Relaxed structures from a DFT study of La on Zr's site in ZrSiO4 (I41/amd)

They can include metastable forms and reference structures, such as a clean host or a free molecule. Learned potentials proposed many of the starting structures, and made any amorphous part.

A periodic cell (LaO120Si30Zr29, charge +1, net moment 2 μB), relaxed in HSE06:
180
Lattice="-9.9233 3.3078 -8.9489 3.3078 9.9233 8.9489 9.9233 -3.3078 -8.9489" pbc="T T T"
O 0.027 0.831 -16.078
O 1.347 3.136 -14.203
O 1.196 -0.039 -13.803
Zr 3.288 -0.056 -13.43
Si -0.043 3.277 -13.281
O -3.351 2.091 -12.985
O 3.188 2.135 -13.022
O 0.011 4.533 -12.289
O -0.013 2.071 -12.232
Si -3.317 3.312 -11.921
Si 3.28 3.37 -11.917
O 2.075 -0.011 -11.52
O 4.489 0.029 -11.539
O 2.103 6.638 -11.492
O -2.098 3.308 -10.85
O 4.516 3.261 -10.885
O -4.527 3.319 -10.84
O 2.08 3.346 -10.843
Si 3.284 -0.01 -10.448
Zr -6.606 3.294 -10.444
Zr -0.015 3.318 -10.379
Si 3.32 6.632 -10.426
O 6.572 -1.209 -10.039
O -0.004 1.209 -9.977
O 6.568 1.213 -10.036
O 0.011 5.409 -10.003
O -3.327 1.229 -9.363
O 3.257 1.206 -9.381
O -3.264 5.402 -9.374
O 3.337 5.378 -9.388
O 3.32 7.826 -9.306
Si 6.504 0.001 -8.959
Zr 3.31 3.255 -8.958
Zr -3.322 3.317 -8.942
Si 0.041 6.624 -8.943
O -7.851 3.263 -8.557
O -5.418 3.313 -8.522
O -1.219 3.323 -8.515
O 1.219 3.312 -8.517
O 5.395 3.295 -8.536
O 1.192 -0.022 -7.859
O 5.28 -0.003 -7.906
O -1.172 6.639 -7.866
O 1.249 6.581 -7.864
O 5.402 6.606 -7.884
O 7.653 -0.007 -7.839
Zr 3.263 -0.029 -7.451
Si -6.645 3.301 -7.462
Si 6.617 3.292 -7.464
Zr 3.35 6.462 -7.486
Zr -3.239 6.618 -7.474
Si 0.001 3.319 -7.448
O -3.331 2.116 -7.042
O 3.308 2.056 -7.047
O -3.306 4.541 -7.042
O 3.311 4.465 -7.043
O 3.064 8.385 -6.673
O 6.621 -2.094 -6.378
O -0.005 2.101 -6.387
O 6.608 2.086 -6.379
O -6.624 4.509 -6.374
O 0.012 4.539 -6.382
O 6.626 4.511 -6.395
O 0.03 8.715 -6.392
Zr 6.57 -0.002 -5.956
Si -3.324 3.328 -5.97
Si 3.318 3.251 -5.961
Zr -6.492 6.633 -6.005
Zr -0.01 6.639 -5.966
Zr 6.642 6.588 -5.972
Si 3.257 9.8 -5.858
O 2.077 -0.012 -5.536
O 4.507 -0.014 -5.547
O 4.572 6.506 -5.537
O -4.491 6.593 -5.536
O -2.066 6.627 -5.542
O 2.148 6.66 -5.538
O 8.687 -0.031 -5.385
O -4.544 3.33 -4.897
O -2.105 3.322 -4.909
O 2.098 3.287 -4.91
O 4.531 3.284 -4.892
O 8.718 3.328 -4.883
O -2.099 9.916 -4.895
O 2.066 9.976 -4.808
Si 3.296 -0.012 -4.471
Zr -0.001 3.319 -4.5
Zr 6.632 3.298 -4.474
Si -3.275 6.619 -4.464
Zr -0.03 9.938 -4.456
Si 3.39 6.605 -4.449
O -0.002 1.228 -4.077
O 0.046 5.431 -4.076
O 6.645 5.386 -4.056
O 0.011 7.848 -4.071
O 6.606 7.815 -4.056
O -6.562 7.864 -4.051
O 6.594 1.217 -4.045
O -3.319 1.232 -3.399
O 3.306 1.205 -3.4
O -3.285 5.403 -3.403
O 3.294 5.385 -3.405
O 9.907 5.416 -3.401
O -3.309 7.835 -3.402
O 3.36 7.827 -3.399
Si -0.003 0.003 -3.032
Zr -3.314 3.314 -2.993
Zr 3.319 3.29 -2.992
Zr 9.931 3.327 -2.972
Si 0.018 6.639 -2.987
Si 6.618 6.596 -2.981
Zr -3.312 9.923 -2.982
Zr 3.287 9.909 -2.914
O -1.224 3.335 -2.63
O 1.229 3.322 -2.627
O 5.417 3.311 -2.561
O 7.85 3.302 -2.572
O -1.229 9.921 -2.559
O -5.394 9.966 -2.551
O 1.199 9.92 -2.533
O 1.218 -0.038 -1.965
O -1.214 6.649 -1.934
O 5.399 6.588 -1.915
O 7.83 6.62 -1.908
O 1.235 6.666 -1.921
Si 0.002 3.339 -1.575
Si 6.641 3.308 -1.498
Zr -3.292 6.611 -1.496
Zr 3.309 6.6 -1.48
Zr 9.906 6.622 -1.499
Si -0.022 9.928 -1.476
O 3.334 2.083 -1.076
O 3.347 4.512 -1.082
O 9.946 4.531 -1.067
O -3.319 8.7 -1.075
O 3.299 8.699 -1.058
O -3.296 11.133 -1.074
O -0.003 2.032 -0.615
O 0.006 4.586 -0.564
O 6.666 4.526 -0.428
O -0.022 8.717 -0.404
O 6.588 8.692 -0.437
Zr -0.009 0.021 -0.152
Si 3.417 3.301 -0.011
Zr 0.006 6.631 0.001
Zr 6.62 6.608 -0.001
Si -3.302 9.917 -0.006
Si 3.288 9.909 0.022
O -2.097 6.604 0.404
O 2.104 6.616 0.407
O 4.529 6.599 0.419
O 8.715 6.624 0.421
O 11.147 6.611 0.386
O 4.65 3.308 1.042
O 2.287 3.309 1.134
O -2.1 9.925 1.077
O 2.074 9.922 1.086
La -0.002 3.243 1.482
Si 3.31 6.613 1.488
Si 9.942 6.624 1.482
Zr -0.009 9.954 1.494
O 6.623 5.388 1.914
O 0.04 5.533 1.893
O 6.602 7.814 1.906
O -0.003 7.925 1.943
O 3.319 5.4 2.569
O 3.3 7.827 2.558
O -3.356 12.004 2.563
Si 6.61 6.605 2.983
Si 0.011 6.698 2.994
Zr 3.291 9.926 2.976
O -1.22 9.959 3.409
O 1.213 9.956 3.413
O 1.221 6.645 4.078
O 5.397 6.613 4.058
Zr 3.311 6.637 4.473
Si -0.003 9.942 4.478
O 3.3 8.713 4.855
O 6.625 8.699 5.551
O 2.082 9.89 6.981

A periodic cell (LaO120Si30Zr29, net moment 1 μB), relaxed in HSE06:
180
Lattice="-9.9233 3.3078 -8.9489 3.3078 9.9233 8.9489 9.9233 -3.3078 -8.9489" pbc="T T T"
O 0.028 0.827 -16.085
O 1.288 3.28 -14.318
O 1.201 -0.03 -13.804
Zr 3.304 -0.004 -13.418
Si 0.003 3.303 -13.345
O -3.371 2.086 -12.978
O 3.359 2.076 -12.989
O 0.01 2.09 -12.267
O 0.006 4.536 -12.293
Zr -0.01 0.015 -11.875
Si -3.317 3.312 -11.922
Si 3.322 3.299 -11.928
O 2.084 -0.003 -11.516
O 4.512 -0.025 -11.511
O 2.1 6.64 -11.494
O -2.098 3.304 -10.854
O 2.104 3.298 -10.855
O -4.526 3.32 -10.838
O 4.531 3.29 -10.844
Si 3.292 -0.023 -10.443
Zr -6.603 3.298 -10.447
Zr 0 3.317 -10.418
Si 3.315 6.63 -10.427
O 6.59 -1.214 -10.034
O -0.006 1.213 -9.99
O 6.571 1.212 -10.035
O 0.011 5.407 -10.006
O -3.328 1.23 -9.368
O 3.271 1.198 -9.379
O -3.266 5.4 -9.378
O 3.322 5.383 -9.384
O 3.317 7.828 -9.309
Si 6.504 -0.002 -8.957
Zr 3.313 3.255 -8.97
Zr -3.314 3.321 -8.947
Si 0.028 6.621 -8.942
O -7.849 3.262 -8.565
O -5.417 3.314 -8.523
O -1.215 3.32 -8.527
O 1.223 3.312 -8.53
O 5.396 3.298 -8.521
O 1.191 -0.015 -7.864
O 5.271 -0.012 -7.917
O -1.185 6.633 -7.865
O 1.239 6.584 -7.865
O 5.397 6.609 -7.885
O 7.644 0 -7.834
Zr 3.267 -0.028 -7.451
Si -6.646 3.299 -7.466
Si 0.004 3.316 -7.461
Si 6.62 3.3 -7.458
Zr 3.342 6.464 -7.487
Zr -3.272 6.619 -7.461
O -3.321 2.115 -7.047
O 3.306 2.057 -7.046
O -3.305 4.537 -7.042
O 3.307 4.469 -7.043
O 3.066 8.389 -6.672
O 6.618 -2.099 -6.377
O 0 2.099 -6.395
O 6.61 2.094 -6.373
O -6.635 4.506 -6.38
O 0.015 4.535 -6.389
O 6.631 4.521 -6.39
O 0.026 8.712 -6.395
Zr 6.591 0 -5.95
Si -3.317 3.324 -5.971
Si 3.318 3.254 -5.964
Zr -6.593 6.607 -5.953
Zr -0.025 6.636 -5.97
Zr 6.639 6.606 -5.963
Si 3.263 9.807 -5.859
O -4.509 6.614 -5.55
O 2.076 -0.014 -5.536
O 4.508 -0.013 -5.549
O 4.567 6.509 -5.539
O -2.08 6.623 -5.535
O 2.141 6.662 -5.54
O 8.639 -0.035 -5.365
O -4.53 3.309 -4.896
O -2.096 3.322 -4.913
O 2.098 3.288 -4.912
O 4.53 3.291 -4.893
O 8.716 3.334 -4.884
O -2.101 9.913 -4.893
O 2.066 9.979 -4.814
Si 3.3 -0.012 -4.474
Zr 0 3.315 -4.505
Zr 6.631 3.303 -4.472
Si -3.307 6.619 -4.47
Si 3.384 6.614 -4.451
Zr -0.029 9.94 -4.458
O -0.002 1.22 -4.082
O 0.043 5.429 -4.079
O 6.644 5.393 -4.053
O 0.007 7.847 -4.076
O 6.604 7.824 -4.057
O 6.579 1.224 -4.037
O -6.571 7.838 -4.029
O -3.307 1.227 -3.396
O 3.307 1.205 -3.405
O -3.302 5.402 -3.404
O 3.291 5.392 -3.407
O 9.906 5.414 -3.404
O -3.319 7.833 -3.4
O 3.358 7.837 -3.404
Zr -3.315 3.313 -2.991
Zr 3.319 3.293 -2.992
Zr 9.929 3.315 -2.975
Si 0.014 6.639 -2.991
Si 6.617 6.609 -2.983
Zr -3.314 9.919 -2.98
O -1.221 3.334 -2.633
O 1.229 3.32 -2.631
O 5.416 3.318 -2.562
O 7.847 3.305 -2.572
O -1.23 9.915 -2.559
O 1.201 9.925 -2.539
O -5.397 9.96 -2.549
O 1.219 -0.042 -1.973
O 5.398 6.592 -1.915
O 7.829 6.626 -1.907
O -1.216 6.65 -1.939
O 1.234 6.671 -1.929
Si 0.004 3.34 -1.574
Si 6.638 3.311 -1.496
Zr -3.298 6.611 -1.492
Zr 3.308 6.605 -1.483
Zr 9.906 6.62 -1.501
Si -0.019 9.929 -1.481
O 3.339 2.085 -1.088
O 3.345 4.513 -1.09
O 9.937 4.528 -1.067
O -3.317 8.704 -1.072
O 3.303 8.704 -1.063
O -3.297 11.134 -1.075
O -0.002 2.03 -0.621
O 0.007 4.594 -0.575
O 6.664 4.529 -0.429
O -0.019 8.72 -0.407
O 6.57 8.684 -0.428
Zr -0.008 0.029 -0.157
Si 3.417 3.301 -0.012
Zr 0.003 6.631 -0.005
Zr 6.616 6.606 0.002
Si -3.304 9.921 -0.004
Si 3.289 9.914 0.014
O -2.099 6.617 0.403
O 2.103 6.613 0.405
O 4.526 6.592 0.419
O 8.714 6.626 0.42
O 11.146 6.606 0.385
O 4.65 3.305 1.028
O 2.279 3.296 1.112
O -2.1 9.932 1.077
O 2.075 9.926 1.078
La 0 3.258 1.505
Si 3.308 6.601 1.491
Si 9.941 6.622 1.481
Zr -0.009 9.959 1.491
O 6.627 5.394 1.912
O 0.009 5.56 1.872
O 6.597 7.815 1.912
O 0.001 7.941 1.949
O 3.316 5.397 2.578
O 3.3 7.823 2.553
O -3.354 12.006 2.559
Si 6.607 6.605 2.986
Si 0.007 6.706 2.99
Zr 3.293 9.918 2.971
O -1.218 9.966 3.41
O 1.216 9.959 3.411
O 1.218 6.647 4.073
O 5.396 6.612 4.062
Zr 3.306 6.607 4.473
Si 0 9.941 4.477
O 3.3 8.701 4.85
O 6.626 8.699 5.55
Si 3.305 9.915 5.911
O 2.083 9.882 6.977

A periodic cell (LaO120Si30Zr29, charge -1), relaxed in HSE06:
180
Lattice="-9.9233 3.3078 -8.9489 3.3078 9.9233 8.9489 9.9233 -3.3078 -8.9489" pbc="T T T"
O -0.007 1.015 -16.033
O 1.292 3.308 -14.316
O 1.21 -0.039 -13.833
Zr 3.3 0 -13.419
Si 0 3.308 -13.355
O -3.358 2.084 -12.983
O 3.354 2.081 -12.984
O -0.002 2.082 -12.292
O 0.001 4.534 -12.292
Si -3.321 3.31 -11.926
Si 3.32 3.305 -11.926
O 2.078 0 -11.523
O 4.507 -0.014 -11.508
O 2.098 6.607 -11.514
O -2.099 3.309 -10.859
O 2.098 3.307 -10.859
O -4.529 3.316 -10.843
O 4.529 3.299 -10.843
Si 3.284 -0.008 -10.443
Zr -6.62 3.306 -10.439
Zr 0 3.308 -10.425
Si 3.314 6.604 -10.444
O 6.576 -1.21 -10.03
O -0.009 1.212 -10.006
O 6.57 1.216 -10.033
O 0.008 5.404 -10.006
O -3.317 1.236 -9.38
O 3.261 1.212 -9.379
O -3.261 5.403 -9.379
O 3.316 5.38 -9.38
O 3.311 7.812 -9.369
Si 6.495 0.003 -8.955
Zr -3.311 3.328 -8.953
Zr 3.311 3.288 -8.953
Si 0.021 6.622 -8.947
O -7.824 3.296 -8.542
O -5.4 3.318 -8.522
O -1.217 3.309 -8.527
O 1.216 3.306 -8.527
O 5.399 3.298 -8.522
O 1.185 -0.012 -7.868
O 5.259 -0.003 -7.919
O -1.186 6.627 -7.868
O 1.233 6.608 -7.875
O 5.403 6.601 -7.877
O 7.63 0.007 -7.83
Zr 3.258 -0.01 -7.451
Si -6.62 3.309 -7.455
Si 0 3.308 -7.457
Si 6.619 3.307 -7.455
Zr -3.259 6.626 -7.451
Zr 3.318 6.566 -7.463
O -3.32 2.122 -7.047
O 3.3 2.075 -7.039
O -3.3 4.541 -7.039
O 3.319 4.493 -7.047
O 3.31 8.567 -6.996
O 6.604 -2.099 -6.372
O -0.002 2.091 -6.387
O 6.607 2.101 -6.37
O -6.607 4.514 -6.37
O 0.001 4.524 -6.387
O 6.628 4.526 -6.387
O 0.01 8.707 -6.393
Si -3.314 3.329 -5.968
Si 3.314 3.287 -5.968
Zr 0.02 6.619 -5.961
Zr 6.615 6.615 -5.964
Si 3.305 9.803 -5.959
Zr 6.592 0.002 -5.949
Zr -6.593 6.613 -5.949
O 2.072 -0.009 -5.534
O 4.504 -0.004 -5.546
O -4.505 6.619 -5.546
O -2.072 6.624 -5.534
O 2.095 6.569 -5.535
O 4.535 6.564 -5.536
O 8.63 -0.001 -5.367
O -4.526 3.314 -4.89
O -2.096 3.317 -4.908
O 2.095 3.299 -4.908
O 4.525 3.301 -4.89
O 8.713 3.347 -4.884
O -2.094 9.917 -4.892
O 2.092 9.878 -4.881
Si 3.296 -0.006 -4.471
Zr 0 3.308 -4.49
Zr 6.623 3.308 -4.47
Si -3.296 6.622 -4.471
Si 3.315 6.592 -4.471
Zr -0.002 9.927 -4.475
O -0.001 1.209 -4.056
O 0.001 5.406 -4.056
O 6.627 5.4 -4.055
O 0.008 7.837 -4.072
O 6.604 7.831 -4.055
O 6.569 1.227 -4.035
O -6.566 7.839 -4.034
O -3.308 1.229 -3.391
O 3.299 1.209 -3.401
O -3.299 5.406 -3.401
O 3.308 5.386 -3.391
O 9.909 5.416 -3.407
O -3.314 7.837 -3.4
O 3.321 7.815 -3.407
Zr -3.315 3.315 -2.987
Zr 3.314 3.301 -2.987
Zr 9.93 3.314 -2.978
Si 0.002 6.628 -2.989
Si 6.615 6.616 -2.983
Zr -3.308 9.923 -2.983
Zr 3.3 9.917 -2.978
O -1.226 3.309 -2.622
O 1.226 3.306 -2.622
O 5.416 3.322 -2.559
O 7.845 3.308 -2.574
O -5.395 9.93 -2.566
O -1.222 9.917 -2.566
O 1.209 9.932 -2.565
O 1.223 -0.05 -1.932
O 5.4 6.604 -1.911
O 7.83 6.627 -1.911
O -1.224 6.666 -1.932
O 1.227 6.662 -1.93
Si 0 3.308 -1.559
Si 6.639 3.315 -1.494
Zr -3.304 6.617 -1.49
Zr 3.308 6.608 -1.495
Zr 9.923 6.623 -1.495
Si -0.007 9.935 -1.495
O 3.353 2.092 -1.084
O 3.346 4.518 -1.081
O 9.93 4.526 -1.076
O -3.314 8.709 -1.073
O 3.301 8.705 -1.075
O -3.302 11.137 -1.073
O 0 2.015 -0.598
O -0.001 4.601 -0.598
O 6.667 4.535 -0.43
O -0.004 8.727 -0.42
O 6.564 8.696 -0.43
Si 3.427 3.305 -0.006
Zr 0.002 6.639 -0.016
Zr 6.615 6.616 -0.002
Si -3.308 9.923 -0.001
Si 3.286 9.917 0.002
Zr -6.618 13.208 -0.016
O -2.1 6.627 0.407
O 2.101 6.624 0.405
O 4.526 6.603 0.421
O 8.704 6.628 0.421
O 11.129 6.607 0.405
O 4.663 3.311 1.03
O 2.293 3.301 1.119
O -2.096 9.938 1.072
O 2.074 9.931 1.074
La 0 3.308 1.492
Si 3.307 6.611 1.49
Si 9.924 6.62 1.49
Zr -0.01 9.973 1.486
O 6.63 5.404 1.911
O 0.006 5.601 1.864
O 6.601 7.827 1.911
O -0.003 7.971 1.953
O 3.319 5.407 2.577
O 3.297 7.832 2.556
O -3.321 12.012 2.562
Si 6.615 6.616 2.984
Si 0.003 6.735 2.99
Zr 3.288 9.92 2.987
O -1.228 9.975 3.413
O 1.212 9.97 3.414
O 5.401 6.622 4.057
O 1.216 6.661 4.068
Zr 3.309 6.612 4.474
Si -0.008 9.947 4.478
O 3.299 8.702 4.877
O 6.622 8.702 5.549
Si 3.305 9.911 5.96
O 2.08 9.877 7.019

A periodic cell (LaO120Si30Zr29, charge +1, net moment 2 μB), relaxed in DD-r2SCAN (25.7% exact exchange):
180
Lattice="-9.8774 3.2925 -8.9279 3.2925 9.8774 8.9279 9.8774 -3.2925 -8.9279" pbc="T T T"
O 0.034 0.839 -16.043
O 1.288 3.164 -14.173
O 1.191 -0.02 -13.773
Zr 3.281 -0.022 -13.392
Si -0.119 3.285 -13.237
O -3.346 2.086 -12.952
O 3.21 2.113 -13
O -0.025 4.529 -12.262
O -0.006 2.067 -12.231
Si -3.31 3.301 -11.894
Si 3.277 3.317 -11.903
O 2.062 -0.003 -11.486
O 4.473 0.017 -11.498
O 2.088 6.605 -11.458
O 4.497 3.252 -10.854
O -4.511 3.309 -10.818
O -2.086 3.289 -10.839
O 2.071 3.316 -10.836
Si 3.267 -0.012 -10.423
Zr -6.58 3.283 -10.42
Zr -0.008 3.309 -10.35
Si 3.299 6.599 -10.4
O 6.538 -1.2 -10.01
O -0.01 1.208 -9.957
O 6.529 1.214 -10.01
O 0.013 5.388 -9.975
O 3.239 1.199 -9.363
O -3.245 5.378 -9.359
O 3.315 5.353 -9.367
O -3.316 1.23 -9.348
O 3.3 7.79 -9.288
Si 6.461 0.006 -8.942
Zr 3.298 3.241 -8.946
Zr -3.309 3.306 -8.923
Si 0.042 6.6 -8.923
O -7.822 3.246 -8.535
O -5.396 3.301 -8.498
O -1.213 3.311 -8.495
O 1.214 3.299 -8.496
O 5.368 3.285 -8.508
O 5.243 0 -7.894
O -1.162 6.613 -7.852
O 1.248 6.561 -7.857
O 5.37 6.584 -7.869
O 1.177 -0.018 -7.848
O 7.602 0.004 -7.829
Zr 3.328 6.424 -7.463
Zr -3.214 6.592 -7.456
Zr 3.234 -0.027 -7.435
Si -6.62 3.288 -7.448
Si 0.001 3.305 -7.432
Si 6.584 3.285 -7.444
O 3.288 2.045 -7.026
O -3.316 2.11 -7.024
O 3.296 4.441 -7.024
O -3.29 4.525 -7.024
O 3.057 8.387 -6.68
O 6.584 -2.078 -6.37
O -0.007 2.091 -6.381
O 6.57 2.084 -6.367
O -6.601 4.497 -6.374
O 0.015 4.522 -6.375
O 6.59 4.501 -6.383
O 0.034 8.68 -6.382
Si -3.307 3.317 -5.958
Zr -6.433 6.593 -5.976
Zr 0.011 6.61 -5.95
Zr 6.602 6.573 -5.952
Zr 6.514 0.006 -5.95
Si 3.299 3.234 -5.947
Si 3.246 9.791 -5.838
O 2.053 -0.01 -5.517
O 4.471 -0.009 -5.529
O 4.539 6.491 -5.521
O -4.448 6.574 -5.528
O -2.041 6.601 -5.523
O 2.134 6.63 -5.532
O 8.61 -0.017 -5.383
O -4.521 3.32 -4.893
O -2.093 3.31 -4.907
O 2.084 3.272 -4.905
O 4.506 3.272 -4.884
O 8.671 3.322 -4.878
O -2.092 9.875 -4.888
O 2.052 9.94 -4.806
Si 3.267 -0.008 -4.459
Zr -0.004 3.308 -4.493
Zr 6.595 3.292 -4.463
Si -3.244 6.594 -4.453
Si 3.351 6.573 -4.445
Zr -0.037 9.895 -4.447
O -0.01 1.224 -4.065
O 0.041 5.405 -4.056
O 0.017 7.817 -4.055
O 6.552 1.219 -4.029
O 6.605 5.37 -4.041
O -6.535 7.814 -4.038
O 6.568 7.792 -4.04
O -3.305 1.233 -3.396
O 3.283 1.203 -3.395
O -3.268 5.382 -3.402
O 3.277 5.363 -3.397
O 9.855 5.398 -3.4
O -3.29 7.804 -3.398
O 3.331 7.794 -3.402
Zr -3.304 3.305 -2.988
Zr 3.3 3.28 -2.981
Zr 9.88 3.328 -2.963
Si 0.015 6.611 -2.979
Si 6.58 6.578 -2.975
Zr -3.301 9.88 -2.972
Zr 3.273 9.858 -2.907
O -1.224 3.323 -2.623
O 1.221 3.309 -2.62
O 7.81 3.297 -2.562
O 5.385 3.301 -2.546
O -5.374 9.918 -2.539
O -1.228 9.878 -2.549
O 1.193 9.883 -2.524
O 1.207 -0.038 -1.97
O -1.212 6.625 -1.933
O 1.226 6.639 -1.918
O 5.368 6.564 -1.913
O 7.789 6.596 -1.909
Si -0.003 3.329 -1.579
Si 6.607 3.298 -1.494
Zr -3.283 6.586 -1.491
Zr 3.291 6.568 -1.476
Zr 9.854 6.601 -1.496
Si -0.024 9.888 -1.475
O 3.31 2.075 -1.061
O 3.324 4.492 -1.067
O 9.898 4.518 -1.061
O -3.308 8.665 -1.064
O 3.28 8.66 -1.052
O -3.286 11.087 -1.067
O -0.008 2.026 -0.627
O 0 4.57 -0.573
O 6.635 4.509 -0.43
O -0.025 8.682 -0.409
O 6.547 8.651 -0.438
Zr -0.013 0.02 -0.162
Si 3.394 3.287 0
Zr 0.004 6.608 0
Zr 6.584 6.581 0.001
Si -3.293 9.877 -0.004
Si 3.264 9.868 0.017
O -2.086 6.578 0.413
O 2.089 6.585 0.413
O 4.505 6.566 0.427
O 8.672 6.597 0.424
O 11.096 6.587 0.391
O 4.631 3.291 1.037
O 2.274 3.296 1.145
O -2.095 9.888 1.07
O 2.055 9.88 1.074
La -0.02 3.233 1.457
Si 3.29 6.578 1.488
Si 9.893 6.598 1.478
Zr -0.017 9.914 1.489
O 6.593 5.366 1.915
O 0.043 5.506 1.902
O 6.564 7.782 1.909
O -0.006 7.891 1.941
O 3.279 7.79 2.547
O 3.299 5.371 2.565
O -3.345 11.958 2.554
Si 6.574 6.577 2.977
Si 0.007 6.673 2.988
Zr 3.266 9.879 2.966
O -1.222 9.921 3.405
O 1.202 9.914 3.407
O 5.367 6.582 4.045
O 1.21 6.617 4.068
Zr 3.292 6.597 4.466
Si -0.009 9.905 4.465
O 3.277 8.669 4.847
O 6.587 8.661 5.533
Si 3.283 9.879 5.898
O 2.066 9.843 6.958

A periodic cell (LaO120Si30Zr29, net moment 1 μB), relaxed in DD-r2SCAN (25.7% exact exchange):
180
Lattice="-9.8774 3.2925 -8.9279 3.2925 9.8774 8.9279 9.8774 -3.2925 -8.9279" pbc="T T T"
O 0.033 0.833 -16.049
O 1.281 3.264 -14.278
O 1.196 -0.017 -13.772
Zr 3.291 0 -13.386
Si 0.001 3.289 -13.312
O 3.344 2.069 -12.953
O -3.361 2.078 -12.943
O 0.003 4.519 -12.27
O 0.008 2.081 -12.242
Si -3.305 3.299 -11.895
Si 3.305 3.287 -11.9
Zr -0.013 0.014 -11.842
O 2.07 -0.002 -11.482
O 4.49 -0.023 -11.478
O 2.086 6.613 -11.459
O -4.509 3.309 -10.818
O -2.089 3.291 -10.835
O 2.091 3.286 -10.836
O 4.508 3.278 -10.823
Si 3.274 -0.021 -10.418
Zr -6.575 3.286 -10.424
Zr -0.003 3.304 -10.394
Si 3.296 6.602 -10.399
O 6.556 -1.206 -10.006
O -0.009 1.211 -9.96
O 6.537 1.211 -10.006
O 0.007 5.384 -9.979
O -3.318 1.231 -9.352
O 3.253 1.194 -9.362
O -3.25 5.378 -9.361
O 3.303 5.358 -9.364
O 3.298 7.794 -9.287
Si 6.471 0.002 -8.937
Zr 3.296 3.241 -8.949
Zr -3.301 3.311 -8.926
Si 0.025 6.594 -8.923
O -7.817 3.249 -8.541
O -5.394 3.303 -8.498
O -1.213 3.308 -8.502
O 1.216 3.299 -8.506
O 5.367 3.284 -8.496
O 1.182 -0.013 -7.85
O 5.243 -0.009 -7.904
O 1.235 6.56 -7.858
O 5.365 6.583 -7.87
O 7.605 0.004 -7.82
O -1.179 6.606 -7.85
Zr 3.317 6.429 -7.464
Zr 3.247 -0.027 -7.433
Si -6.619 3.287 -7.449
Si 0.002 3.303 -7.444
Si 6.587 3.288 -7.44
Zr -3.252 6.592 -7.441
O 3.287 2.046 -7.024
O -3.309 2.109 -7.026
O 3.292 4.445 -7.024
O -3.291 4.521 -7.021
O 3.057 8.392 -6.678
O 6.585 -2.085 -6.368
O -0.003 2.09 -6.387
O 6.577 2.087 -6.363
O -6.607 4.489 -6.37
O 0.013 4.517 -6.38
O 6.594 4.505 -6.38
O 0.028 8.675 -6.385
Si -3.303 3.312 -5.957
Zr -0.01 6.606 -5.954
Zr 6.557 0.003 -5.937
Si 3.3 3.238 -5.95
Zr -6.561 6.58 -5.94
Zr 6.6 6.58 -5.948
Si 3.251 9.797 -5.837
O 2.061 -0.012 -5.517
O 4.484 -0.01 -5.532
O 4.533 6.496 -5.524
O -4.488 6.587 -5.532
O -2.066 6.597 -5.516
O 2.123 6.63 -5.535
O 8.596 -0.036 -5.347
O -4.512 3.298 -4.89
O -2.088 3.309 -4.907
O 2.085 3.274 -4.906
O 4.507 3.277 -4.887
O 8.672 3.324 -4.878
O -2.094 9.87 -4.886
O 2.053 9.942 -4.808
Si 3.281 -0.01 -4.463
Zr -0.002 3.305 -4.494
Zr 6.597 3.291 -4.461
Si -3.289 6.592 -4.461
Si 3.342 6.583 -4.449
Zr -0.035 9.896 -4.449
O -0.005 1.219 -4.068
O 0.034 5.403 -4.06
O 0.009 7.815 -4.06
O 6.546 1.222 -4.023
O 6.605 5.372 -4.04
O -6.542 7.806 -4.014
O 6.568 7.793 -4.042
O -3.296 1.227 -3.393
O 3.288 1.204 -3.402
O -3.288 5.38 -3.401
O 3.273 5.369 -3.403
O 9.856 5.392 -3.402
O -3.306 7.802 -3.396
O 3.328 7.804 -3.406
Zr -3.301 3.302 -2.984
Zr 3.301 3.283 -2.984
Zr 9.881 3.304 -2.969
Si 0.01 6.611 -2.984
Si 6.581 6.583 -2.976
Zr -3.304 9.876 -2.972
O -1.219 3.321 -2.622
O 1.222 3.309 -2.621
O 7.809 3.294 -2.562
O 5.388 3.306 -2.55
O -5.375 9.918 -2.535
O -1.229 9.872 -2.548
O 1.193 9.883 -2.528
O 1.211 -0.04 -1.975
O -1.215 6.627 -1.939
O 1.225 6.643 -1.928
O 5.368 6.567 -1.915
O 7.79 6.598 -1.909
Si 0.001 3.33 -1.572
Si 6.606 3.299 -1.492
Zr -3.286 6.585 -1.488
Zr 3.29 6.576 -1.483
Zr 9.856 6.594 -1.499
Si -0.023 9.888 -1.477
O 3.322 2.077 -1.08
O 3.33 4.495 -1.082
O 9.888 4.513 -1.061
O -3.308 8.667 -1.063
O 3.284 8.665 -1.055
O -3.286 11.087 -1.067
O -0.003 2.027 -0.626
O 0.004 4.58 -0.58
O 6.633 4.512 -0.433
O 6.538 8.645 -0.431
O -0.023 8.684 -0.411
Zr -0.01 0.034 -0.164
Si 3.402 3.288 -0.012
Zr 0 6.607 -0.004
Zr 6.583 6.577 0.003
Si -3.295 9.879 -0.003
Si 3.27 9.87 0.014
O -2.091 6.591 0.408
O 2.089 6.586 0.409
O 4.503 6.564 0.424
O 8.672 6.598 0.423
O 11.096 6.58 0.389
O 4.63 3.292 1.022
O 2.27 3.285 1.104
O -2.096 9.891 1.071
O 2.059 9.883 1.07
La -0.002 3.252 1.5
Si 3.289 6.574 1.487
Si 9.894 6.595 1.477
Zr -0.015 9.919 1.487
O 6.594 5.371 1.913
O 0.007 5.541 1.873
O 6.563 7.783 1.913
O -0.002 7.911 1.95
O 3.281 7.791 2.541
O -3.343 11.954 2.548
O 3.299 5.374 2.568
Si 6.573 6.577 2.979
Si 0.004 6.682 2.984
Zr 3.273 9.875 2.963
O -1.219 9.926 3.407
O 1.207 9.918 3.408
O 5.366 6.584 4.048
O 1.21 6.621 4.059
Zr 3.288 6.579 4.463
Si -0.005 9.9 4.466
O 3.281 8.662 4.842
O 6.593 8.66 5.532
Si 3.286 9.872 5.894
O 2.069 9.839 6.954
